Relaxed structures from a DFT study of interstitial Au in SiC (P63mc)

They can include metastable forms and reference structures, such as a clean host or a free molecule. Learned potentials proposed many of the starting structures, and made any amorphous part.

A periodic cell (AuC200Si200, charge -1), relaxed in HSE06:
401
Lattice="15.3638 0 0 -7.6819 13.3055 0 0 0 20.1123" pbc="T T T"
Si -0.001 0 -0.002
Si 0 5.324 -0.001
Si -1.535 7.984 0.002
Si 1.535 7.984 0
Si 4.605 7.986 0
Si -3.071 10.644 -0.001
Si 0 10.643 0
Si 3.071 10.644 0
Si 6.143 10.646 -0.002
Si 1.536 13.301 0
Si 4.609 13.303 -0.002
C 0 0 1.883
C 3.072 0 1.881
C -1.533 2.659 1.877
C 1.536 2.661 1.881
C 4.604 2.659 1.87
C 7.681 2.658 1.877
C 10.758 2.658 1.874
C -3.07 5.322 1.878
C 0.002 5.323 1.881
C 3.068 5.324 1.878
C 6.142 5.323 1.877
C 9.218 5.322 1.875
C -4.608 7.986 1.878
C -1.535 7.984 1.885
C 1.535 7.984 1.885
C 4.605 7.986 1.881
C 7.681 7.988 1.874
C -6.145 10.649 1.877
C -3.071 10.645 1.881
C 0 10.643 1.885
C 3.072 10.644 1.885
C 6.144 10.647 1.881
C -1.538 13.301 1.878
C 1.537 13.3 1.881
C 4.61 13.303 1.881
Si 0.001 1.774 2.512
Si 3.072 1.774 2.511
Si 6.139 1.77 2.497
Si 9.222 1.77 2.5
Si 12.296 1.772 2.504
Si -1.534 4.433 2.506
Si 1.535 4.435 2.511
Si 4.602 4.431 2.497
Si 7.682 4.435 2.503
Si 10.756 4.433 2.501
Si -3.073 7.097 2.509
Si -0.001 7.096 2.515
Si 3.072 7.096 2.513
Si 6.144 7.101 2.5
Si 9.217 7.099 2.501
Si -4.61 9.761 2.506
Si -1.537 9.757 2.515
Si 1.536 9.757 2.516
Si 4.609 9.759 2.513
Si 7.682 9.763 2.504
Si -6.145 12.42 2.512
Si -3.074 12.418 2.511
Si 0 12.418 2.513
Si 3.074 12.418 2.513
Si 6.147 12.419 2.513
C 0.004 1.774 4.403
C 3.073 1.774 4.401
C 6.132 1.766 4.376
C 9.226 1.768 4.382
C 12.302 1.769 4.388
C -1.529 4.43 4.389
C 1.535 4.434 4.4
C 4.595 4.428 4.376
C 7.679 4.434 4.388
C 10.76 4.429 4.382
C -3.073 7.096 4.395
C -0.001 7.096 4.405
C 3.072 7.097 4.404
C 6.144 7.106 4.382
C 9.216 7.105 4.382
C -4.61 9.767 4.389
C -1.537 9.757 4.405
C 1.536 9.758 4.407
C 4.61 9.76 4.403
C 7.683 9.77 4.388
C -6.144 12.423 4.403
C -3.075 12.418 4.4
C 0 12.418 4.404
C 3.075 12.418 4.403
C 6.148 12.42 4.403
Si 0.003 0.002 5.026
Si 3.075 0.003 5.026
Si 6.141 -0.001 5.019
Si 9.221 0.001 5.023
Si 12.295 0.001 5.024
Si 7.673 2.641 4.978
Si -1.532 2.661 5.022
Si 1.54 2.661 5.026
Si 4.611 2.662 5.021
Si 10.767 2.654 4.999
Si -3.065 5.315 5.008
Si -0.001 5.319 5.023
Si 3.07 5.319 5.019
Si 6.124 5.325 4.978
Si 9.229 5.329 5.003
Si -4.611 7.994 5.008
Si -1.541 7.981 5.029
Si 1.535 7.982 5.028
Si 4.611 7.985 5.023
Si 7.682 7.998 4.999
Si -6.144 10.649 5.022
Si -3.076 10.645 5.023
Si -0.002 10.644 5.028
Si 3.074 10.645 5.027
Si 6.148 10.648 5.024
C 7.672 2.595 6.829
C 6.083 5.347 6.83
C 0.004 0.002 6.912
C 3.079 0.006 6.913
C 10.781 2.642 6.871
C -1.53 2.66 6.908
C 1.545 2.663 6.913
C 4.629 2.673 6.909
C -3.048 5.31 6.872
C 0.002 5.32 6.906
C 3.058 5.321 6.905
C 9.256 5.344 6.874
C -4.608 8.011 6.872
C -1.54 7.982 6.914
C 1.535 7.983 6.914
C 4.605 7.994 6.912
C 7.678 8.015 6.871
C -3.074 10.647 6.906
C -0.001 10.643 6.914
C 3.074 10.645 6.912
C -6.143 10.651 6.908
C 6.146 10.65 6.91
C -1.545 13.294 6.905
C 1.544 13.296 6.912
C 4.614 13.304 6.91
Si 9.204 3.494 7.428
Si 7.628 6.224 7.428
Si 1.541 0.89 7.539
Si 4.617 0.901 7.534
Si 7.676 0.862 7.517
Si 10.762 0.886 7.54
Si 13.83 0.889 7.539
Si 0.004 3.549 7.539
Si 3.089 3.548 7.534
Si 6.219 3.591 7.495
Si 12.29 3.552 7.527
Si -1.535 6.202 7.544
Si 1.528 6.206 7.539
Si 4.585 6.217 7.517
Si 10.798 6.235 7.493
Si -3.079 8.875 7.544
Si -0.005 8.868 7.543
Si 3.07 8.875 7.54
Si 6.148 8.877 7.54
Si 9.221 8.868 7.527
Si -4.606 11.535 7.539
Si -1.544 11.526 7.539
Si 1.539 11.527 7.54
Si 4.612 11.533 7.541
Si 7.685 11.533 7.539
Si 7.878 4.549 9.042
C 9.171 3.254 9.32
C 7.403 6.315 9.32
C 11.032 6.369 9.281
C 7.652 0.783 9.423
C 1.54 0.889 9.433
C 4.62 0.901 9.436
C 10.768 0.874 9.438
C 13.831 0.888 9.433
C 0.008 3.546 9.434
C 3.09 3.551 9.436
C 6.198 3.579 9.449
C 12.287 3.553 9.425
C -1.484 6.204 9.435
C 1.524 6.21 9.432
C 4.504 6.236 9.423
C -3.051 8.919 9.435
C 0.002 8.872 9.434
C 3.064 8.88 9.433
C 6.141 8.889 9.438
C 9.22 8.865 9.425
C -4.607 11.539 9.434
C -1.542 11.52 9.432
C 1.54 11.519 9.433
C 4.611 11.532 9.434
C 7.684 11.534 9.433
Si -3.043 5.347 10.042
Si -4.573 7.997 10.042
Si -1.539 7.982 10.049
Si 0.002 0.001 10.053
Si 3.073 0.005 10.055
Si 7.692 2.456 10.131
Si 1.541 2.659 10.055
Si 4.613 2.664 10.083
Si 10.764 2.657 10.069
Si 13.823 2.665 10.051
Si 0.009 5.322 10.057
Si 3.025 5.325 10.061
Si 5.973 5.434 10.131
Si 1.531 7.984 10.053
Si 4.595 8.01 10.055
Si 7.683 7.993 10.069
Si -0.002 10.64 10.053
Si 3.075 10.646 10.055
Si 9.219 10.638 10.051
Si -3.069 10.653 10.057
Si 6.145 10.652 10.055
Si -1.558 13.263 10.061
Si 1.552 13.28 10.055
Si 4.615 13.302 10.055
Au 9.493 5.481 10.333
C 0.001 0.001 11.942
C 3.073 0.001 11.944
C 12.294 0 11.944
C -1.537 2.664 11.943
C 1.537 2.661 11.944
C 0.004 5.32 11.946
C 3.062 5.321 11.949
C -1.536 7.984 11.942
C 1.536 7.983 11.942
C 4.608 7.986 11.946
C -6.144 10.643 11.943
C -3.073 10.649 11.946
C 0 10.644 11.942
C 3.073 10.645 11.943
C 6.146 10.647 11.944
C -1.543 13.297 11.949
C 1.538 13.303 11.946
C 7.678 2.636 11.975
C 4.61 2.662 11.962
C 10.754 2.663 11.96
C -3.065 5.325 11.953
C 6.122 5.332 11.975
C -4.603 7.989 11.953
C 7.683 7.982 11.959
C 9.196 5.309 12.351
Si -0.003 1.775 12.569
Si 3.067 1.771 12.578
Si 6.137 1.757 12.596
Si 9.233 1.768 12.597
Si 12.291 1.776 12.575
Si -1.54 4.442 12.574
Si 1.529 4.434 12.579
Si 4.59 4.437 12.596
Si 7.664 4.425 12.63
Si 10.765 4.436 12.635
Si -3.075 7.095 12.576
Si -0.004 7.096 12.569
Si 3.069 7.099 12.573
Si 6.148 7.112 12.597
Si 9.224 7.105 12.635
Si -4.605 9.751 12.574
Si -1.539 9.755 12.569
Si 1.536 9.757 12.569
Si 4.61 9.761 12.572
Si 7.683 9.756 12.575
Si -6.146 12.415 12.569
Si -3.078 12.412 12.579
Si 0 12.414 12.573
Si 3.076 12.418 12.572
Si 6.147 12.419 12.572
C 0 1.773 14.462
C 3.069 1.772 14.468
C 6.138 1.764 14.479
C 9.22 1.775 14.484
C 12.295 1.768 14.469
C -1.53 4.434 14.47
C 1.534 4.434 14.469
C 4.596 4.434 14.479
C 7.636 4.409 14.521
C 10.791 4.414 14.527
C -3.076 7.095 14.476
C -0.001 7.096 14.464
C 3.072 7.097 14.466
C 6.147 7.097 14.484
C 9.218 7.138 14.527
C -4.607 9.764 14.47
C -1.537 9.757 14.464
C 1.536 9.757 14.462
C 4.609 9.758 14.465
C 7.679 9.764 14.469
C -6.146 12.419 14.462
C -3.075 12.417 14.469
C 0 12.417 14.466
C 3.073 12.418 14.465
C 6.146 12.419 14.464
Si 0 0 15.082
Si 12.293 -0.001 15.085
Si -1.536 2.661 15.085
Si 1.533 2.66 15.086
Si 4.603 2.658 15.093
Si 7.672 2.652 15.112
Si 10.766 2.656 15.111
Si -3.063 5.319 15.107
Si -0.002 5.322 15.086
Si 3.065 5.324 15.091
Si 6.132 5.318 15.112
Si 9.216 5.321 15.065
Si -4.607 7.993 15.107
Si -1.54 7.981 15.086
Si 1.534 7.984 15.084
Si 4.608 7.984 15.09
Si 7.683 7.996 15.111
Si -6.145 10.645 15.085
Si -3.074 10.643 15.086
Si -0.001 10.642 15.084
Si 3.072 10.644 15.084
Si 6.145 10.647 15.085
Si -4.612 13.303 15.086
Si -1.539 13.298 15.091
Si 1.537 13.304 15.09
C -0.001 0 16.969
C 3.071 -0.001 16.971
C -1.536 2.66 16.972
C 1.535 2.66 16.971
C 4.607 2.66 16.976
C 7.68 2.651 16.99
C 10.756 2.651 16.99
C -3.065 5.326 16.989
C 0 5.324 16.973
C 3.069 5.324 16.975
C 6.136 5.326 16.99
C 9.215 5.321 16.97
C -4.602 7.988 16.989
C -1.534 7.985 16.974
C 1.535 7.984 16.97
C 4.605 7.985 16.975
C 7.674 7.989 16.99
C -6.146 10.645 16.972
C -3.072 10.644 16.973
C 0 10.643 16.97
C 3.071 10.644 16.97
C 6.143 10.645 16.972
C -1.537 13.301 16.975
C 1.536 13.301 16.975
C 4.608 13.303 16.972
Si 1.535 0.886 17.598
Si 4.608 0.884 17.599
Si 7.682 0.881 17.607
Si 10.754 0.882 17.606
Si 13.827 0.886 17.598
Si -0.001 3.549 17.599
Si 3.07 3.549 17.599
Si 6.144 3.547 17.605
Si 9.218 3.549 17.602
Si 12.292 3.548 17.604
Si -1.534 6.212 17.606
Si 1.533 6.211 17.6
Si 4.604 6.213 17.607
Si 7.682 6.209 17.602
Si 10.753 6.208 17.6
Si -3.069 8.871 17.606
Si -0.001 8.87 17.599
Si 3.07 8.871 17.6
Si 6.14 8.873 17.606
Si 9.219 8.871 17.604
Si -4.609 11.53 17.599
Si -1.536 11.528 17.6
Si 1.535 11.528 17.6
Si 4.608 11.531 17.599
Si 7.681 11.531 17.598
C 1.536 0.887 19.489
C 4.609 0.884 19.488
C 7.682 0.882 19.494
C 10.754 0.881 19.494
C 13.827 0.886 19.489
C 0 3.549 19.489
C 3.07 3.549 19.488
C 6.143 3.547 19.492
C 9.218 3.547 19.491
C 12.293 3.547 19.492
C -1.534 6.212 19.494
C 1.535 6.212 19.489
C 4.604 6.212 19.494
C 7.681 6.21 19.491
C 10.754 6.209 19.491
C -3.069 8.872 19.494
C 0 8.871 19.491
C 3.069 8.871 19.49
C 6.14 8.873 19.494
C 9.218 8.873 19.492
C -4.608 11.531 19.489
C -1.535 11.529 19.489
C 1.535 11.528 19.49
C 4.607 11.53 19.489
C 7.68 11.532 19.489
Si 3.072 -0.001 20.11
Si -1.535 2.66 20.108
Si 1.535 2.661 20.11
Si 4.606 2.66 20.105
Si 7.682 2.659 20.108
Si 10.756 2.659 20.106
Si -3.072 5.323 20.109
Si 3.069 5.324 20.11
Si 6.144 5.323 20.108
Si 9.218 5.322 20.108
Si -4.608 7.984 20.109
Si 7.68 7.985 20.106
Si -6.146 10.646 20.108
Si -1.537 13.301 20.11

A periodic cell (AuC200Si200, charge +2, net moment 1 μB), relaxed in DD-r2SCAN (15.1% exact exchange):
401
Lattice="15.3472 0 0 -7.6736 13.291 0 0 0 20.0951" pbc="T T T"
C 1.526 2.643 1.862
C 7.682 2.643 1.862
C 4.604 2.661 1.903
C 10.746 2.656 1.876
C 13.809 2.656 1.876
C -3.07 5.317 1.875
C -0.015 5.32 1.86
C 3.063 5.311 1.895
C 6.145 5.311 1.895
C 9.223 5.32 1.86
C -4.602 7.975 1.88
C -1.537 7.975 1.88
C 1.528 7.976 1.875
C 4.604 7.976 1.877
C 7.679 7.976 1.875
C -6.137 10.631 1.881
C -3.07 10.632 1.882
C -0.002 10.631 1.881
C 3.065 10.633 1.873
C 6.143 10.633 1.873
C -4.605 13.286 1.879
C -1.534 13.286 1.879
C 1.536 13.285 1.878
C 4.604 13.288 1.878
C 7.672 13.285 1.878
Si -0.013 1.761 2.497
Si 3.053 1.76 2.484
Si 6.155 1.76 2.484
Si 9.22 1.761 2.497
Si 12.277 1.766 2.503
Si -1.544 4.427 2.498
Si 1.494 4.411 2.454
Si 4.604 4.436 2.465
Si 7.714 4.411 2.454
Si 10.752 4.427 2.498
Si -3.07 7.088 2.506
Si -0.007 7.089 2.5
Si 3.06 7.104 2.483
Si 6.147 7.104 2.482
Si 9.214 7.089 2.5
Si -4.604 9.745 2.507
Si -1.536 9.745 2.507
Si 1.533 9.75 2.504
Si 7.675 9.75 2.504
Si 4.604 9.76 2.489
Si -6.143 12.4 2.504
Si -3.07 12.399 2.504
Si 0.004 12.4 2.504
Si 3.071 12.402 2.503
Si 6.136 12.402 2.503
C 1.454 4.39 4.325
C 7.754 4.39 4.325
C -0.014 1.756 4.39
C 3.047 1.759 4.388
C 6.161 1.759 4.388
C 9.222 1.756 4.39
C 12.277 1.764 4.394
C -1.55 4.423 4.392
C 10.758 4.423 4.392
C -3.07 7.086 4.399
C -0.004 7.085 4.397
C 3.053 7.098 4.381
C 6.154 7.098 4.381
C 9.212 7.085 4.397
C -4.604 9.746 4.4
C -1.535 9.746 4.4
C 1.533 9.749 4.398
C 7.674 9.749 4.398
C 4.604 9.762 4.368
C -6.143 12.401 4.4
C -3.07 12.405 4.4
C 0.004 12.401 4.4
C 3.072 12.401 4.394
C 6.136 12.401 4.394
C 4.604 4.436 4.475
Si 4.604 2.549 4.927
Si 2.882 5.344 4.877
Si 6.325 5.344 4.877
Si 1.498 2.637 5.005
Si 7.71 2.637 5.005
Si 10.753 2.651 5.016
Si 13.802 2.651 5.016
Si -3.07 5.316 5.021
Si -0.043 5.315 5.013
Si 9.251 5.315 5.013
Si -4.599 7.975 5.021
Si -1.54 7.975 5.021
Si 1.517 7.991 5.022
Si 4.604 7.995 4.984
Si 7.691 7.991 5.022
Si -6.138 10.63 5.023
Si -3.07 10.627 5.021
Si -0.002 10.63 5.023
Si 3.069 10.636 5.02
Si 6.139 10.636 5.02
Si -4.613 13.268 5.017
Si -1.527 13.268 5.017
Si 1.544 13.279 5.019
Si 4.604 13.286 5.019
Si 7.664 13.279 5.019
Si 4.604 4.583 6.355
C 2.893 5.133 6.74
C 6.315 5.133 6.74
C 4.604 8.267 6.797
C 3.071 0.017 6.903
C 6.137 0.017 6.903
C 12.277 0.001 6.904
C 1.467 2.597 6.896
C 7.741 2.597 6.896
C 10.755 2.651 6.901
C 13.799 2.651 6.9
C 4.604 2.76 6.879
C -3.07 5.314 6.905
C -0.01 5.311 6.901
C 9.218 5.311 6.901
C -4.604 7.974 6.905
C -1.535 7.974 6.905
C 1.543 7.968 6.905
C 7.665 7.968 6.905
C -6.137 10.635 6.908
C -3.07 10.635 6.905
C -0.002 10.635 6.908
C 3.055 10.665 6.904
C 6.153 10.665 6.904
C 1.544 13.28 6.903
C 7.664 13.28 6.903
Si 1.504 0.849 7.546
Si 7.704 0.85 7.546
Si 10.749 0.881 7.539
Si 13.806 0.881 7.539
Si -0.041 3.539 7.541
Si 9.248 3.539 7.541
Si 12.277 3.544 7.537
Si -1.542 6.204 7.538
Si 1.522 6.201 7.537
Si 7.686 6.201 7.537
Si 10.75 6.204 7.538
Si -3.07 8.86 7.539
Si -0.004 8.858 7.541
Si 9.212 8.858 7.541
Si -4.6 11.513 7.541
Si -1.539 11.513 7.541
Si 1.531 11.523 7.543
Si 4.604 11.526 7.542
Si 7.677 11.523 7.543
Si 4.604 0.863 7.551
Si 2.89 3.461 7.611
Si 6.317 3.461 7.611
Si 3.054 8.903 7.554
Si 6.154 8.903 7.554
Au 4.606 6.4 7.755
C 1.53 0.886 9.43
C 4.604 0.904 9.417
C 7.678 0.886 9.43
C 10.744 0.887 9.427
C 13.811 0.887 9.427
C -0.006 3.543 9.427
C 9.214 3.543 9.427
C 12.277 3.545 9.425
C 3.053 3.551 9.444
C 6.155 3.551 9.444
C -1.535 6.203 9.425
C 1.542 6.195 9.42
C 7.666 6.195 9.42
C 10.742 6.203 9.425
C -3.07 8.863 9.426
C 0.002 8.861 9.427
C 3.074 8.874 9.442
C 6.134 8.874 9.442
C 9.206 8.861 9.427
C -4.603 11.524 9.426
C -1.536 11.524 9.426
C 1.533 11.523 9.43
C 4.604 11.523 9.43
C 7.675 11.523 9.43
C 4.604 6.227 9.784
Si 3.063 0 10.054
Si 6.145 0 10.054
Si 12.277 0.001 10.054
Si 1.51 2.651 10.077
Si 4.604 2.666 10.06
Si 7.697 2.651 10.077
Si 10.749 2.656 10.055
Si 13.806 2.656 10.055
Si -3.07 5.317 10.051
Si -0.003 5.317 10.053
Si 3.053 5.332 10.125
Si 6.154 5.332 10.125
Si 9.211 5.317 10.053
Si -4.605 7.976 10.051
Si -1.534 7.976 10.051
Si 1.542 7.979 10.052
Si 4.604 8.009 10.138
Si 7.666 7.979 10.052
Si -3.07 10.633 10.052
Si 0.002 10.634 10.052
Si 3.07 10.642 10.062
Si 6.138 10.642 10.062
Si 9.206 10.634 10.052
Si 1.541 13.289 10.058
Si 7.666 13.289 10.058
C -0.001 0.003 11.936
C 3.071 0.004 11.93
C 6.137 0.004 11.93
C 9.209 0.003 11.936
C 12.277 0.004 11.936
C -1.536 2.66 11.934
C 1.529 2.658 11.946
C 4.604 2.665 11.933
C 7.679 2.658 11.946
C 10.744 2.66 11.934
C -3.07 5.318 11.931
C -0.001 5.317 11.935
C 9.209 5.317 11.935
C -4.605 7.976 11.931
C -1.534 7.976 11.931
C 1.536 7.974 11.935
C 7.671 7.974 11.935
C -6.139 10.635 11.932
C -3.07 10.635 11.931
C -0.001 10.635 11.932
C 3.069 10.642 11.944
C 6.138 10.642 11.944
C 3.046 5.305 11.991
C 6.162 5.305 11.991
C 4.604 8.017 12.006
Si -0.006 1.77 12.57
Si 3.068 1.774 12.568
Si 6.14 1.774 12.568
Si 9.214 1.77 12.57
Si 12.277 1.773 12.565
Si -1.537 4.433 12.563
Si 1.52 4.427 12.593
Si 4.604 4.434 12.587
Si 7.688 4.427 12.593
Si 10.745 4.433 12.563
Si -3.07 7.09 12.561
Si 0 7.09 12.564
Si 3.069 7.098 12.588
Si 6.139 7.098 12.588
Si 9.208 7.09 12.564
Si -4.605 9.748 12.561
Si -1.535 9.748 12.561
Si 1.536 9.75 12.565
Si 7.672 9.75 12.565
Si 4.604 9.772 12.601
Si -6.14 12.406 12.563
Si -3.07 12.405 12.562
Si 0.001 12.406 12.563
Si 3.069 12.41 12.569
Si 6.139 12.41 12.569
C -3.07 7.09 14.448
C -4.604 9.748 14.449
C -1.535 9.748 14.449
C -3.07 12.406 14.449
C -0.001 1.772 14.455
C 3.07 1.774 14.454
C 6.138 1.774 14.454
C 9.209 1.772 14.455
C 12.277 1.774 14.452
C -1.536 4.432 14.451
C 1.526 4.427 14.472
C 4.604 4.43 14.469
C 7.682 4.427 14.472
C 10.744 4.432 14.451
C 0 7.089 14.452
C 3.067 7.091 14.471
C 6.141 7.091 14.471
C 9.208 7.089 14.452
C 1.535 9.748 14.454
C 7.673 9.748 14.454
C 4.604 9.762 14.479
C -6.138 12.407 14.45
C -0.001 12.407 14.45
C 3.069 12.409 14.455
C 6.139 12.409 14.455
Si 0 0.001 15.073
Si 3.07 0 15.071
Si 6.138 0 15.071
Si 9.208 0.001 15.073
Si 12.277 0.002 15.074
Si -1.536 2.66 15.072
Si 1.532 2.656 15.079
Si 4.604 2.658 15.078
Si 7.676 2.656 15.079
Si 10.744 2.66 15.072
Si -3.07 5.318 15.069
Si -0.005 5.318 15.078
Si 3.066 5.317 15.081
Si 6.142 5.317 15.081
Si 9.213 5.318 15.078
Si -4.604 7.976 15.069
Si -1.536 7.976 15.069
Si 1.532 7.977 15.078
Si 4.604 7.981 15.082
Si 7.676 7.977 15.078
Si -6.138 10.634 15.07
Si -3.07 10.633 15.069
Si -0.001 10.634 15.07
Si 3.067 10.639 15.081
Si 6.141 10.639 15.081
C 0 -0.001 16.955
C 3.071 0 16.955
C 6.137 0 16.955
C 9.208 -0.001 16.955
C 12.277 0 16.956
C -1.536 2.658 16.954
C 1.535 2.656 16.961
C 4.604 2.657 16.961
C 7.673 2.656 16.961
C 10.743 2.658 16.954
C -3.07 5.317 16.951
C -0.003 5.318 16.96
C 3.068 5.316 16.964
C 6.139 5.316 16.964
C 9.21 5.318 16.96
C -4.603 7.977 16.952
C -1.536 7.977 16.952
C 1.532 7.976 16.96
C 4.604 7.976 16.964
C 7.676 7.976 16.96
C -6.138 10.634 16.954
C -3.07 10.634 16.953
C -0.002 10.634 16.954
C 3.066 10.635 16.962
C 6.142 10.635 16.962
Si 1.534 0.882 17.579
Si 4.604 0.885 17.582
Si 7.674 0.882 17.579
Si 10.743 0.886 17.58
Si 13.812 0.886 17.58
Si -0.003 3.544 17.578
Si 3.069 3.543 17.582
Si 6.139 3.543 17.582
Si 9.211 3.544 17.578
Si 12.277 3.545 17.578
Si -1.538 6.206 17.577
Si 1.533 6.204 17.582
Si 4.604 6.203 17.583
Si 7.675 6.204 17.582
Si 10.746 6.206 17.577
Si -3.07 8.862 17.579
Si -0.003 8.862 17.58
Si 3.067 8.862 17.583
Si 6.14 8.862 17.583
Si 9.211 8.862 17.58
Si -4.604 11.518 17.579
Si -1.536 11.518 17.579
Si 1.532 11.519 17.582
Si 4.604 11.52 17.582
Si 7.676 11.519 17.582
C 1.534 0.88 19.468
C 4.604 0.886 19.479
C 7.674 0.88 19.468
C 10.743 0.884 19.471
C 13.812 0.884 19.471
C -0.002 3.543 19.468
C 3.069 3.542 19.477
C 6.139 3.542 19.477
C 9.21 3.543 19.468
C 12.277 3.545 19.469
C -1.539 6.206 19.465
C 1.534 6.202 19.476
C 4.604 6.2 19.479
C 7.674 6.202 19.476
C 10.747 6.206 19.465
C -3.07 8.862 19.471
C -0.003 8.861 19.471
C 3.068 8.86 19.473
C 6.14 8.86 19.473
C 9.211 8.861 19.471
C -4.603 11.517 19.471
C -1.536 11.517 19.471
C 1.532 11.517 19.471
C 4.604 11.518 19.472
C 7.676 11.517 19.471
Si 1.528 2.649 20.073
Si 7.68 2.649 20.073
Si 4.604 2.658 20.084
Si 10.745 2.656 20.084
Si 13.81 2.656 20.084
Si -3.07 5.318 20.084
Si -0.01 5.318 20.075
Si 3.067 5.315 20.081
Si 6.14 5.315 20.081
Si 9.218 5.318 20.075
Si -4.602 7.976 20.087
Si -1.537 7.976 20.087
Si 1.53 7.978 20.084
Si 4.604 7.978 20.082
Si 7.678 7.978 20.084
Si -6.138 10.632 20.088
Si -3.07 10.631 20.089
Si -0.001 10.632 20.088
Si 3.067 10.634 20.085
Si 6.141 10.634 20.085
Si -4.606 13.286 20.085
Si -1.533 13.286 20.085
Si 1.536 13.287 20.086
Si 4.604 13.289 20.087
Si 7.672 13.287 20.086
